Relaxed point defects in Bi2WO6 (C2/m)

Each is one defect in a periodic cell, named by the atoms that it adds and removes. Nearby atoms may have rearranged, and its site needn't be the most stable one. Unless it was free, the lattice is the bulk crystal's, which may come from another functional.

One O vacancy (Bi16O47W8, charge +2), loosely relaxed in r2SCAN:
71
Lattice="-8.1037 -5.7141 -0.0056 -6.3703 1.9047 -8.0675 1.7334 -7.6188 -8.0618" pbc="T T T"
O -8.989 -9.503 -15.182
O -6.756 -7.606 -14.896
O -11.869 -9.663 -14.821
W -5.31 -7.689 -13.802
O -5.436 -5.746 -13.676
W -5.146 -3.897 -13.726
O -9.614 -7.537 -13.218
O -9.561 -11.537 -13.109
Bi -8.3 -9.546 -12.915
Bi -8.267 -5.706 -12.914
O -6.748 -7.852 -12.243
O -6.676 -3.635 -12.174
O -4.331 -7.695 -12.112
O -4.217 -3.882 -12.041
Bi -10.868 -7.649 -11.234
Bi -2.761 -5.704 -11.184
O -9.581 -9.487 -11.047
O -9.47 -5.79 -10.942
O -6.044 -5.707 -10.749
O -5.425 -9.547 -10.467
W -5.81 -7.514 -10.52
W -5.779 -3.69 -10.451
O -5.382 -1.871 -10.519
O -7.205 -7.798 -9.466
O -4.331 -7.344 -9.46
O -12.435 -5.379 -9.489
O -4.323 -4.173 -9.449
O -7.223 -11.238 -9.307
O -7.137 -3.621 -9.328
O -2.122 -9.485 -8.979
O -10.235 -7.61 -9.049
O -1.984 -5.744 -9.011
O -10.014 -3.884 -8.847
Bi -8.903 -1.805 -8.684
Bi -0.841 -7.645 -8.638
Bi -8.91 -5.88 -8.625
Bi -8.918 -9.542 -8.524
Bi -3.813 -5.709 -7.589
Bi -11.859 -3.813 -7.571
Bi -3.755 -9.506 -7.37
Bi -3.761 -1.896 -7.382
O -2.519 -7.61 -7.087
O -10.564 -5.797 -7.061
O -2.59 -3.782 -7.103
O -8.375 -7.797 -6.796
O -5.577 -7.252 -6.753
O -5.606 -0.113 -6.755
O -0.234 -5.348 -6.67
O -5.353 -3.878 -6.579
O -7.587 -5.378 -5.994
O -7.316 -2.11 -5.938
W -6.92 -7.722 -5.703
O -6.545 -9.471 -5.532
W -6.765 -3.837 -5.517
O -3.286 -1.858 -5.122
O -3.216 -5.79 -5.001
Bi -1.916 -3.877 -4.871
Bi -9.985 -5.747 -4.836
O -8.42 -7.817 -4.188
O -8.421 -3.644 -4.099
O -6.087 -7.186 -4.03
O -5.897 -3.962 -3.939
Bi -4.464 -1.853 -3.132
Bi -4.42 -5.8 -3.024
O -3.086 -3.725 -2.838
O -3.138 -0.07 -2.846
O -7.935 -5.687 -2.609
W -7.563 -7.477 -2.454
W -7.584 -3.722 -2.331
O -0.859 -2.102 -1.397
O -6.127 -4.227 -1.344

One Bi vacancy (Bi15O48W8, charge -3), loosely relaxed in r2SCAN:
71
Lattice="-8.1037 -5.7141 -0.0056 -6.3703 1.9047 -8.0675 1.7334 -7.6188 -8.0618" pbc="T T T"
O -6.643 -7.177 -14.768
W -5.221 -7.743 -13.759
W -5.161 -3.975 -13.736
O -4.83 -5.753 -13.538
O -9.611 -7.726 -13.127
O -9.56 -11.352 -12.995
Bi -8.265 -5.762 -13.01
Bi -8.261 -9.567 -12.949
O -6.742 -7.43 -12.185
O -6.721 -4.065 -12.19
O -4.293 -7.813 -12.073
O -4.298 -3.593 -12.031
Bi -10.86 -7.584 -11.193
Bi -2.743 -5.688 -11.227
O -9.54 -5.653 -11.113
O -1.482 -7.565 -10.986
O -9.529 -9.56 -10.869
O -6.178 -9.522 -10.725
O -6.169 -1.892 -10.683
W -5.81 -7.517 -10.475
O -5.425 -5.721 -10.489
W -5.839 -3.676 -10.486
O -4.36 -8.024 -9.488
O -12.442 -6.169 -9.515
O -7.194 -11.648 -9.424
O -7.199 -7.477 -9.383
O -7.163 -4.015 -9.363
O -4.349 -3.548 -9.444
O -10.092 -3.751 -9.132
O -10.098 -7.654 -9.002
O -2.125 -5.656 -8.989
Bi -8.96 -9.505 -8.686
Bi -0.83 -7.625 -8.559
Bi -8.952 -1.992 -8.617
Bi -9.005 -5.627 -8.484
Bi -3.828 -1.775 -7.593
Bi -3.761 -9.684 -7.542
Bi -3.751 -5.654 -7.407
O -2.665 -7.581 -7.166
O -10.73 -5.751 -7.14
O -2.478 -3.839 -7.092
O -10.417 -1.777 -7.032
O -5.589 -11.162 -6.768
O -5.546 -7.871 -6.758
O -5.611 -0.306 -6.814
O -8.375 -7.299 -6.714
O -0.276 -6.048 -6.728
O -8.428 -4.109 -6.731
O -5.559 -3.595 -6.749
W -6.946 -7.774 -5.685
W -6.909 -3.955 -5.663
O -7.433 -1.925 -5.672
O -7.384 -9.556 -5.625
O -6.604 -5.74 -5.535
O -3.233 -5.611 -5.191
O -3.261 -1.955 -5.073
Bi -10.097 -5.637 -5.01
Bi -1.912 -3.742 -4.859
O -8.454 -7.444 -4.104
O -8.422 -4.061 -4.143
O -6.008 -7.773 -3.99
O -6.029 -3.588 -3.988
Bi -4.434 -5.681 -3.123
Bi -4.487 -1.86 -3.099
O -3.113 -3.837 -2.933
O -7.064 -5.693 -2.451
W -7.51 -7.482 -2.43
W -7.557 -3.683 -2.436
O -6.075 -3.426 -1.406
O -0.784 -1.654 -1.321
O -3.684 -1.977 -0.941

One W vacancy (Bi16O48W7, charge -6), loosely relaxed in r2SCAN:
71
Lattice="-8.1037 -5.7141 -0.0056 -6.3703 1.9047 -8.0675 1.7334 -7.6188 -8.0618" pbc="T T T"
O -8.913 -9.28 -15.228
O -6.638 -7.149 -14.807
O -11.746 -9.548 -14.683
W -5.232 -7.68 -13.747
W -5.1 -3.834 -13.675
O -5.033 -5.722 -13.362
O -9.71 -7.369 -13.293
Bi -8.198 -5.722 -13.176
O -9.689 -11.458 -13.074
Bi -7.948 -9.74 -13.106
O -6.757 -7.596 -12.157
O -6.677 -3.747 -12.102
O -4.316 -7.822 -12
O -4.186 -3.776 -11.907
Bi -10.788 -7.61 -11.332
Bi -2.751 -5.726 -11.212
O -9.559 -9.521 -11.003
O -9.46 -5.694 -10.974
O -5.737 -5.7 -10.576
W -5.81 -7.607 -10.461
O -5.477 -1.886 -10.456
O -5.816 -9.535 -10.401
W -5.75 -3.778 -10.426
O -4.316 -7.616 -9.428
O -7.231 -7.529 -9.37
O -12.423 -5.402 -9.44
O -7.217 -11.544 -9.273
O -4.281 -3.955 -9.317
O -7.151 -3.711 -9.334
O -10.094 -7.652 -9.152
O -1.971 -5.693 -9.075
O -10.136 -3.719 -9.143
Bi -8.899 -9.524 -8.775
Bi -0.789 -7.5 -8.717
Bi -9.019 -5.787 -8.736
Bi -8.963 -1.843 -8.698
Bi -3.811 -9.427 -7.52
Bi -4.013 -5.461 -7.395
Bi -11.609 -3.809 -7.391
Bi -3.978 -2.128 -7.347
O -2.534 -7.669 -7.215
O -10.64 -5.88 -7.202
O -2.454 -3.85 -7.236
O -8.446 -7.964 -6.775
O -5.545 -7.548 -6.738
O -0.233 -5.958 -6.667
O -5.472 -0.162 -6.669
O -5.066 -3.833 -6.561
O -9.416 -3.754 -6.549
O -7.466 -1.802 -5.76
W -7.006 -7.519 -5.706
O -7.382 -5.78 -5.698
O -6.934 -9.596 -5.516
O -3.216 -5.762 -5.202
O -3.208 -2.05 -5.228
Bi -9.687 -5.409 -5.055
Bi -1.75 -3.747 -5.01
O -8.478 -7.812 -4.132
O -6.028 -7.543 -3.993
O -8.783 -3.736 -3.882
O -5.995 -3.803 -3.584
Bi -4.468 -5.616 -3.279
Bi -4.433 -1.872 -3.319
O -2.994 -3.827 -2.991
O -3.152 -0.005 -2.931
O -7.71 -5.739 -2.698
W -7.497 -7.576 -2.416
W -7.488 -3.826 -2.352
O -0.816 -2.024 -1.336
O -6.258 -4.091 -1.054
O -3.86 -1.985 -1.092

One W vacancy (Bi16O48W7, charge -5, atomic moments summing to 0.9 μB), loosely relaxed in r2SCAN:
71
Lattice="-8.1037 -5.7141 -0.0056 -6.3703 1.9047 -8.0675 1.7334 -7.6188 -8.0618" pbc="T T T"
O -8.924 -9.301 -15.237
O -6.646 -7.137 -14.804
O -11.732 -9.554 -14.695
W -5.236 -7.694 -13.755
W -5.089 -3.84 -13.683
O -5.006 -5.734 -13.384
O -9.701 -7.38 -13.302
Bi -8.199 -5.723 -13.162
O -9.694 -11.451 -13.062
Bi -7.965 -9.739 -13.113
O -6.764 -7.601 -12.17
O -6.668 -3.756 -12.112
O -4.326 -7.833 -12.002
O -4.178 -3.784 -11.909
Bi -10.801 -7.62 -11.345
Bi -2.764 -5.72 -11.216
O -9.556 -9.519 -10.983
O -9.447 -5.711 -10.975
O -5.747 -5.708 -10.604
W -5.82 -7.605 -10.469
O -5.796 -9.533 -10.388
W -5.753 -3.787 -10.426
O -5.487 -1.9 -10.45
O -4.335 -7.576 -9.414
O -7.266 -7.524 -9.403
O -12.431 -5.434 -9.422
O -7.171 -3.753 -9.353
O -7.217 -11.524 -9.286
O -4.283 -3.99 -9.324
O -10.158 -7.646 -9.112
O -10.149 -3.739 -9.135
O -2.006 -5.687 -9.026
Bi -8.894 -9.517 -8.766
Bi -9.018 -5.768 -8.764
Bi -0.785 -7.506 -8.702
Bi -8.955 -1.848 -8.714
Bi -3.817 -9.419 -7.512
Bi -3.916 -5.499 -7.474
Bi -11.643 -3.761 -7.387
Bi -3.843 -2.021 -7.321
O -2.555 -7.628 -7.211
O -10.686 -5.917 -7.178
O -2.452 -3.841 -7.208
O -8.432 -7.963 -6.776
O -5.536 -7.548 -6.741
O -0.225 -5.954 -6.669
O -5.116 -3.707 -6.687
O -5.47 -0.225 -6.673
O -9.45 -3.811 -6.557
O -7.501 -1.805 -5.775
W -6.994 -7.519 -5.708
O -7.36 -5.777 -5.68
O -6.911 -9.604 -5.516
O -3.239 -5.728 -5.203
O -3.196 -2.062 -5.204
Bi -9.674 -5.401 -4.997
Bi -1.732 -3.772 -4.974
O -8.466 -7.817 -4.13
O -6.018 -7.552 -3.983
O -8.77 -3.729 -3.887
O -5.984 -3.795 -3.601
Bi -4.485 -5.622 -3.276
Bi -4.429 -1.862 -3.3
O -2.995 -3.826 -2.968
O -3.138 0.015 -2.919
O -7.703 -5.74 -2.693
W -7.499 -7.583 -2.412
W -7.482 -3.825 -2.351
O -0.827 -2.024 -1.343
O -6.243 -4.112 -1.066
O -3.849 -1.965 -1.068

One interstitial O atom (Bi16O49W8, charge -2), loosely relaxed in r2SCAN:
73
Lattice="-8.1037 -5.7141 -0.0056 -6.3703 1.9047 -8.0675 1.7334 -7.6188 -8.0618" pbc="T T T"
O -9.021 -9.496 -15.218
O -6.706 -7.285 -14.859
O -11.888 -9.65 -14.809
W -5.248 -7.805 -13.778
W -5.209 -3.898 -13.729
O -5.306 -5.75 -13.491
O -9.665 -7.555 -13.279
O -9.622 -11.481 -13.168
Bi -8.342 -9.524 -12.961
Bi -8.235 -5.668 -12.995
O -6.653 -7.957 -12.235
O -6.827 -3.71 -12.138
O -4.258 -7.461 -11.97
O -4.344 -3.831 -11.966
Bi -10.877 -7.527 -11.262
Bi -2.786 -5.749 -11.218
O -9.495 -5.767 -11.068
O -9.49 -9.437 -10.965
O -6.145 -5.746 -10.689
W -5.806 -7.504 -10.503
O -5.282 -9.542 -10.443
W -5.852 -3.686 -10.449
O -5.513 -1.902 -10.403
O -7.206 -11.207 -9.474
O -7.214 -7.922 -9.5
O -4.384 -7.331 -9.365
O -12.531 -5.415 -9.386
O -4.453 -4.215 -9.395
O -7.276 -3.702 -9.377
O -2.141 -9.464 -8.984
O -10.284 -7.598 -9.025
O -2.083 -5.721 -8.986
O -10.142 -3.86 -8.989
Bi -8.978 -9.473 -8.682
Bi -0.855 -7.647 -8.533
Bi -8.92 -5.65 -8.5
Bi -8.965 -1.817 -8.55
Bi -3.854 -5.69 -7.579
Bi -11.966 -3.785 -7.605
Bi -3.837 -9.465 -7.464
Bi -3.805 -1.871 -7.423
O -2.596 -7.621 -7.118
O -10.67 -5.757 -7.107
O -2.68 -3.768 -7.134
O -8.403 -7.613 -6.82
O -5.626 -3.901 -6.799
O -5.59 0.09 -6.77
O -5.491 -7.632 -6.692
O -0.362 -5.838 -6.722
O -8.461 -4.195 -6.72
O -7.823 -1.913 -6.452
W -6.958 -7.572 -5.675
W -6.972 -3.62 -5.701
O -6.993 -9.582 -5.617
O -7.017 -5.754 -5.482
O -3.215 -1.812 -5.202
O -3.205 -5.794 -5.125
O -6.112 -1.901 -5.104
Bi -9.972 -5.639 -4.902
Bi -1.86 -3.855 -4.913
O -8.443 -3.533 -4.157
O -8.493 -7.806 -4.141
O -6.042 -4.008 -3.966
O -6.052 -7.643 -3.892
Bi -4.556 -1.842 -3.355
Bi -4.447 -5.7 -3.175
O -3.141 -3.84 -3.084
O -3.181 0.027 -3.02
O -7.879 -5.692 -2.67
W -7.607 -7.473 -2.43
W -7.488 -3.692 -2.431
O -6.106 -4.245 -1.36
O -0.906 -2.066 -1.361

One interstitial O atom (Bi16O49W8, charge -1, atomic moments summing to 0.9 μB), loosely relaxed in r2SCAN:
73
Lattice="-8.1037 -5.7141 -0.0056 -6.3703 1.9047 -8.0675 1.7334 -7.6188 -8.0618" pbc="T T T"
O -9.021 -9.483 -15.212
O -11.895 -9.651 -14.833
O -6.672 -7.249 -14.837
W -5.233 -7.812 -13.767
W -5.206 -3.875 -13.749
O -5.313 -5.731 -13.463
O -9.686 -7.552 -13.269
O -9.612 -11.487 -13.158
Bi -8.343 -9.522 -12.974
Bi -8.24 -5.673 -12.989
O -6.649 -7.955 -12.232
O -6.785 -3.701 -12.146
O -4.251 -7.446 -11.983
O -4.27 -3.829 -11.982
Bi -10.887 -7.543 -11.284
Bi -2.782 -5.756 -11.223
O -9.517 -5.793 -11.061
O -9.533 -9.424 -10.981
O -6.144 -5.739 -10.69
W -5.816 -7.512 -10.498
O -5.289 -9.538 -10.446
W -5.856 -3.701 -10.439
O -5.494 -1.906 -10.411
O -7.218 -11.193 -9.482
O -7.221 -7.91 -9.49
O -4.384 -7.322 -9.375
O -12.539 -5.389 -9.386
O -4.449 -4.22 -9.399
O -7.273 -3.683 -9.37
O -10.324 -7.591 -9.053
O -2.137 -9.463 -8.989
O -2.081 -5.73 -9
O -10.146 -3.858 -8.984
Bi -8.996 -9.473 -8.689
Bi -0.858 -7.643 -8.559
Bi -8.978 -1.837 -8.576
Bi -8.939 -5.661 -8.514
Bi -3.859 -5.694 -7.582
Bi -11.977 -3.785 -7.603
Bi -3.837 -9.457 -7.472
Bi -3.819 -1.875 -7.411
O -2.588 -7.621 -7.116
O -10.67 -5.769 -7.105
O -2.674 -3.768 -7.134
O -8.388 -7.637 -6.832
O -5.63 -3.924 -6.787
O -5.578 0.096 -6.759
O -5.489 -7.612 -6.696
O -0.34 -5.813 -6.744
O -8.46 -4.206 -6.715
O -7.835 -1.905 -6.449
W -6.956 -7.576 -5.682
W -6.978 -3.625 -5.697
O -6.96 -9.577 -5.599
O -7.038 -5.764 -5.452
O -3.208 -1.829 -5.19
O -3.205 -5.79 -5.11
O -6.108 -1.906 -5.105
Bi -9.965 -5.639 -4.903
Bi -1.874 -3.848 -4.905
O -8.447 -3.531 -4.161
O -8.467 -7.815 -4.145
O -6.048 -4.014 -3.961
O -6.007 -7.656 -3.892
Bi -4.549 -1.854 -3.341
Bi -4.472 -5.704 -3.177
O -3.151 -3.83 -3.062
O -3.174 0.028 -2.994
O -7.889 -5.695 -2.667
W -7.612 -7.489 -2.422
W -7.499 -3.701 -2.429
O -6.11 -4.243 -1.361
O -0.906 -2.078 -1.359

One interstitial O atom (Bi16O49W8, charge -3, atomic moments summing to 0.9 μB), loosely relaxed in r2SCAN:
73
Lattice="-8.1037 -5.7141 -0.0056 -6.3703 1.9047 -8.0675 1.7334 -7.6188 -8.0618" pbc="T T T"
O -9.012 -9.476 -15.197
O -6.703 -7.305 -14.889
O -11.882 -9.611 -14.822
W -5.25 -7.794 -13.791
W -5.207 -3.872 -13.738
O -5.288 -5.745 -13.559
O -9.674 -7.554 -13.271
O -9.609 -11.471 -13.166
Bi -8.335 -9.527 -12.961
Bi -8.246 -5.67 -12.975
O -6.648 -7.923 -12.259
O -6.812 -3.698 -12.16
O -4.266 -7.44 -11.986
O -4.335 -3.847 -11.982
Bi -10.899 -7.546 -11.24
Bi -2.801 -5.762 -11.199
O -9.497 -5.773 -11.06
O -9.509 -9.43 -10.959
O -6.137 -5.732 -10.664
W -5.788 -7.637 -10.489
W -5.861 -3.836 -10.451
O -5.304 -9.534 -10.392
O -5.509 -1.921 -10.411
O -7.249 -11.179 -9.495
O -7.265 -7.877 -9.52
O -4.35 -7.243 -9.397
O -12.519 -5.387 -9.401
O -4.399 -4.179 -9.396
O -7.273 -3.663 -9.37
O -2.151 -9.45 -8.998
O -10.302 -7.588 -9.017
O -2.067 -5.712 -8.978
O -10.135 -3.854 -8.978
Bi -8.98 -9.474 -8.674
Bi -0.862 -7.64 -8.555
Bi -8.93 -5.651 -8.504
Bi -8.959 -1.803 -8.541
Bi -3.859 -5.688 -7.583
Bi -11.972 -3.792 -7.612
Bi -3.837 -9.471 -7.461
Bi -3.839 -1.877 -7.406
O -2.594 -7.617 -7.117
O -10.689 -5.75 -7.109
O -2.675 -3.766 -7.121
O -8.401 -7.599 -6.813
O -5.606 -3.893 -6.797
O -5.559 0.071 -6.783
O -5.48 -7.644 -6.711
O -0.361 -5.803 -6.731
O -8.486 -4.221 -6.694
O -7.828 -1.927 -6.454
W -6.943 -7.552 -5.678
W -6.978 -3.616 -5.692
O -6.987 -9.562 -5.617
O -6.978 -5.743 -5.497
O -3.22 -1.813 -5.2
O -3.21 -5.789 -5.109
O -6.115 -1.895 -5.11
Bi -9.97 -5.625 -4.916
Bi -1.861 -3.862 -4.912
O -8.481 -7.785 -4.156
O -8.43 -3.525 -4.156
O -6.043 -4.001 -3.957
O -6.036 -7.633 -3.901
Bi -4.574 -1.849 -3.356
Bi -4.476 -5.696 -3.152
O -3.16 -3.829 -3.084
O -3.175 0.025 -2.999
O -7.879 -5.716 -2.607
W -7.6 -7.598 -2.421
W -7.512 -3.799 -2.414
O -6.054 -4.232 -1.362
O -0.935 -2.082 -1.376

One interstitial Bi atom (Bi17O48W8, charge +5), loosely relaxed in r2SCAN:
73
Lattice="-8.1037 -5.7141 -0.0056 -6.3703 1.9047 -8.0675 1.7334 -7.6188 -8.0618" pbc="T T T"
O -9.078 -9.537 -15.131
O -11.824 -9.687 -14.673
W -5.237 -3.692 -13.774
O -5.441 -5.746 -13.718
W -5.193 -7.507 -13.552
O -9.599 -7.647 -13.17
O -9.59 -11.521 -13.149
Bi -8.236 -9.431 -12.98
Bi -8.255 -5.709 -12.916
O -6.786 -3.871 -12.341
O -6.725 -7.665 -12.208
O -4.336 -3.907 -12.004
O -4.254 -7.454 -11.871
Bi -10.825 -7.637 -11.187
Bi -2.727 -5.598 -11.207
O -9.493 -9.463 -11.005
O -9.484 -5.724 -10.987
O -6.034 -1.867 -10.977
O -5.745 -9.559 -10.606
W -5.833 -3.759 -10.565
O -5.81 -5.671 -10.474
W -5.823 -7.581 -10.393
O -7.365 -11.481 -9.541
O -7.321 -7.648 -9.47
O -7.298 -3.633 -9.494
O -4.481 -3.412 -9.425
O -12.675 -6.096 -9.338
O -4.469 -7.679 -9.225
O -2.289 -9.48 -9.073
O -10.053 -7.541 -8.999
O -2.102 -5.705 -8.993
O -10.366 -3.929 -9.037
Bi -9.399 -1.905 -8.788
Bi -8.829 -5.642 -8.731
Bi -8.818 -9.497 -8.623
Bi -0.84 -7.475 -8.604
Bi -6.505 -1.68 -7.993
Bi -3.901 -9.392 -7.432
Bi -3.741 -5.682 -7.375
Bi -12.026 -3.71 -7.381
Bi -3.395 -1.872 -7.314
O -2.554 -7.606 -7.074
O -2.404 -3.812 -7.009
O -8.258 -7.765 -6.941
O -10.268 -5.709 -6.855
O -0.221 -5.741 -6.932
O -8.173 -3.391 -6.813
O -8.154 -0.507 -6.774
O -5.379 -7.594 -6.638
O -5.387 -3.705 -6.618
O -5.472 -0.101 -6.602
W -6.923 -7.485 -5.773
O -6.978 -5.657 -5.775
O -6.986 -9.508 -5.579
W -6.868 -3.709 -5.598
O -6.719 -1.916 -5.173
O -3.188 -5.707 -5.119
O -3.124 -1.748 -5.004
Bi -10.006 -5.646 -4.731
Bi -1.815 -3.837 -4.733
O -8.604 -7.266 -4.292
O -8.554 -4.102 -4.212
O -6.14 -7.616 -3.951
O -6.1 -3.962 -3.784
Bi -4.544 -5.769 -3.25
Bi -4.582 -1.833 -3.234
O -3.333 -3.83 -3.006
O -3.081 0.038 -2.936
W -7.554 -7.6 -2.503
O -7.45 -5.773 -2.348
W -7.531 -3.802 -2.324
O -0.953 -2.06 -1.42
O -6.236 -3.881 -1.084

One interstitial Bi atom (Bi17O48W8, charge +3), loosely relaxed in r2SCAN:
73
Lattice="-8.1037 -5.7141 -0.0056 -6.3703 1.9047 -8.0675 1.7334 -7.6188 -8.0618" pbc="T T T"
O -9.167 -9.416 -15.254
O -11.96 -9.88 -14.855
W -5.214 -3.89 -13.767
O -5.685 -5.751 -13.676
W -5.185 -7.613 -13.595
O -9.539 -11.499 -13.164
O -9.636 -7.513 -13.235
Bi -8.244 -9.533 -13.046
Bi -8.27 -5.706 -12.933
O -6.69 -7.88 -12.188
O -6.703 -3.603 -12.215
O -4.299 -4.019 -12.038
O -4.278 -7.378 -11.91
Bi -10.803 -7.63 -11.263
Bi -2.684 -5.634 -11.199
O -9.459 -9.439 -11.091
O -9.482 -5.796 -10.967
O -6.225 -5.703 -10.699
W -5.738 -3.734 -10.536
O -5.381 -9.506 -10.409
W -5.861 -7.473 -10.419
O -5.359 -1.938 -10.423
O -4.346 -4.257 -9.476
O -7.217 -0.305 -9.468
O -7.235 -11.288 -9.394
O -7.257 -7.815 -9.395
O -12.531 -5.432 -9.372
O -7.171 -3.606 -9.401
O -4.463 -7.264 -9.292
O -2.397 -9.405 -9.118
O -10.127 -7.553 -9.05
O -1.985 -5.775 -8.986
O -10.161 -3.891 -9.034
Bi -9.434 -1.8 -8.859
Bi -0.924 -7.668 -8.753
Bi -8.86 -5.697 -8.751
Bi -8.86 -9.544 -8.587
Bi -6.626 -1.952 -7.86
Bi -3.808 -5.698 -7.57
Bi -11.968 -3.831 -7.517
Bi -3.923 -9.374 -7.374
Bi -3.487 -1.804 -7.401
O -2.502 -7.686 -7.097
O -10.409 -5.728 -7.071
O -2.566 -3.754 -7.138
O -8.318 -7.962 -6.783
O -8.204 -0.469 -6.79
O -5.501 -7.333 -6.652
O -0.269 -5.334 -6.717
O -5.537 -3.99 -6.706
O -8.193 -3.301 -6.745
O -5.515 0.223 -6.644
W -6.911 -7.789 -5.672
O -6.479 -9.58 -5.557
O -7.369 -5.739 -5.604
W -6.923 -3.976 -5.55
O -6.447 -1.893 -5.408
O -3.173 -1.784 -5.169
O -3.217 -5.805 -5.072
Bi -1.911 -3.865 -4.901
Bi -9.942 -5.68 -4.792
O -8.4 -7.916 -4.174
O -8.432 -3.589 -4.128
O -6.033 -7.469 -3.914
O -6.014 -3.99 -3.884
Bi -4.617 -1.81 -3.395
Bi -4.513 -5.779 -3.192
O -3.314 -3.717 -3.027
O -3.156 -0.064 -2.906
O -7.933 -5.714 -2.665
W -7.539 -7.461 -2.471
W -7.532 -3.675 -2.355
O -6.151 -4.255 -1.33

One interstitial W atom (Bi16O48W9, charge +6), loosely relaxed in r2SCAN:
73
Lattice="-8.1037 -5.7141 -0.0056 -6.3703 1.9047 -8.0675 1.7334 -7.6188 -8.0618" pbc="T T T"
O -9.268 -9.557 -14.795
O -6.621 -8.038 -14.742
O -11.846 -9.481 -14.636
O -5.419 -5.738 -13.972
W -5.053 -7.613 -13.774
W -5.436 -3.853 -13.787
O -10.031 -7.646 -13.266
O -10.087 -11.342 -13.249
Bi -7.405 -9.573 -13.179
W -10.461 -9.482 -13.168
Bi -8.392 -5.809 -12.877
O -6.612 -4.022 -12.265
O -6.693 -7.506 -12.191
O -4.059 -3.877 -12.203
O -4.209 -7.488 -12.086
O -9.712 -9.503 -11.462
Bi -11.108 -7.327 -10.874
Bi -2.905 -5.945 -10.945
O -9.531 -5.724 -10.906
O -5.858 -1.925 -10.887
O -5.797 -9.507 -10.693
W -5.836 -7.6 -10.476
O -5.551 -5.672 -10.478
W -5.778 -3.772 -10.426
O -4.247 -7.737 -9.483
O -12.427 -5.958 -9.514
O -7.2 -7.56 -9.387
O -7.179 -3.735 -9.372
O -4.3 -3.506 -9.427
O -7.197 -11.401 -9.338
O -10.137 -3.791 -8.981
O -10.14 -7.559 -8.912
O -2.058 -5.742 -8.9
Bi -8.795 -1.849 -8.741
Bi -0.83 -7.614 -8.615
Bi -8.929 -9.444 -8.458
Bi -8.912 -5.691 -8.533
Bi -3.868 -9.375 -7.758
Bi -11.918 -3.904 -7.681
Bi -3.799 -1.916 -7.393
Bi -3.746 -5.713 -7.345
O -2.547 -7.674 -7.079
O -10.648 -5.645 -7.064
O -2.554 -3.803 -7.04
O -0.38 -5.524 -6.89
O -8.429 -7.811 -6.808
O -5.524 -7.698 -6.801
O -5.447 -0.029 -6.843
O -5.386 -3.811 -6.73
O -8.335 -3.444 -6.655
O -7.109 -5.729 -5.82
W -6.917 -7.693 -5.734
W -6.79 -3.903 -5.675
O -7.048 -9.57 -5.485
O -6.781 -1.912 -5.31
O -3.186 -5.747 -5.093
O -3.206 -1.925 -5.07
Bi -10.01 -5.759 -4.8
Bi -1.846 -3.728 -4.837
O -8.568 -7.461 -4.171
O -8.409 -3.937 -4.111
O -6.085 -7.513 -4.012
O -5.94 -3.963 -3.975
Bi -4.524 -1.969 -3.165
Bi -4.455 -5.648 -3.149
O -3.11 -3.79 -2.937
O -3.157 -0.027 -2.857
W -7.612 -7.602 -2.467
W -7.549 -3.79 -2.354
O -7.47 -5.747 -2.349
O -0.908 -2.051 -1.38
O -6.031 -3.723 -1.34
O -3.769 -1.934 -0.951

One interstitial W atom (Bi16O48W9, charge +5, atomic moments summing to 0.9 μB), loosely relaxed in r2SCAN:
73
Lattice="-8.1037 -5.7141 -0.0056 -6.3703 1.9047 -8.0675 1.7334 -7.6188 -8.0618" pbc="T T T"
O -9.243 -9.601 -14.808
O -11.798 -9.461 -14.666
O -6.624 -8.047 -14.731
O -5.357 -5.752 -14.001
W -5.068 -7.556 -13.785
W -5.417 -3.803 -13.814
O -10.098 -11.392 -13.269
W -10.448 -9.507 -13.223
O -9.973 -7.684 -13.244
Bi -7.375 -9.569 -13.113
Bi -8.378 -5.773 -12.869
O -6.712 -7.451 -12.191
O -6.607 -4.05 -12.231
O -4.051 -3.892 -12.239
O -4.237 -7.514 -12.075
O -9.725 -9.574 -11.473
Bi -2.892 -5.906 -10.969
Bi -11.098 -7.371 -10.878
O -9.525 -5.723 -10.905
O -5.899 -1.912 -10.876
O -5.962 -9.524 -10.746
W -5.85 -7.631 -10.478
O -5.496 -5.701 -10.422
W -5.807 -3.805 -10.448
O -4.273 -7.873 -9.5
O -12.408 -5.998 -9.508
O -4.293 -3.468 -9.495
O -7.209 -7.52 -9.38
O -7.197 -3.781 -9.382
O -7.19 -11.464 -9.303
O -10.156 -3.767 -8.976
O -10.111 -7.583 -8.933
O -2.062 -5.721 -8.917
Bi -8.817 -1.847 -8.716
Bi -0.836 -7.591 -8.61
Bi -8.911 -5.692 -8.541
Bi -8.916 -9.429 -8.42
Bi -3.888 -9.36 -7.745
Bi -11.935 -3.946 -7.674
Bi -3.82 -1.914 -7.417
Bi -3.744 -5.708 -7.332
O -2.555 -7.645 -7.079
O -10.664 -5.655 -7.091
O -2.542 -3.798 -7.034
O -8.439 -7.769 -6.805
O -5.467 -7.641 -6.779
O -0.444 -5.573 -6.836
O -5.382 -3.769 -6.756
O -5.417 -0.107 -6.811
O -8.355 -3.462 -6.644
O -7.069 -5.704 -5.849
W -6.906 -7.659 -5.742
W -6.781 -3.872 -5.687
O -7.023 -9.522 -5.554
O -6.827 -1.933 -5.282
O -3.197 -5.703 -5.088
O -3.22 -1.932 -5.068
Bi -10.039 -5.747 -4.806
Bi -1.858 -3.712 -4.829
O -8.54 -7.404 -4.16
O -8.426 -3.983 -4.097
O -6.069 -7.525 -4.007
O -5.941 -3.97 -3.973
Bi -4.466 -5.658 -3.15
Bi -4.554 -1.959 -3.128
O -3.118 -3.783 -2.923
O -3.158 -0.021 -2.854
W -7.6 -7.633 -2.468
O -7.352 -5.747 -2.292
W -7.564 -3.83 -2.348
O -6.04 -3.549 -1.382
O -0.9 -1.999 -1.377
O -3.762 -1.934 -0.926
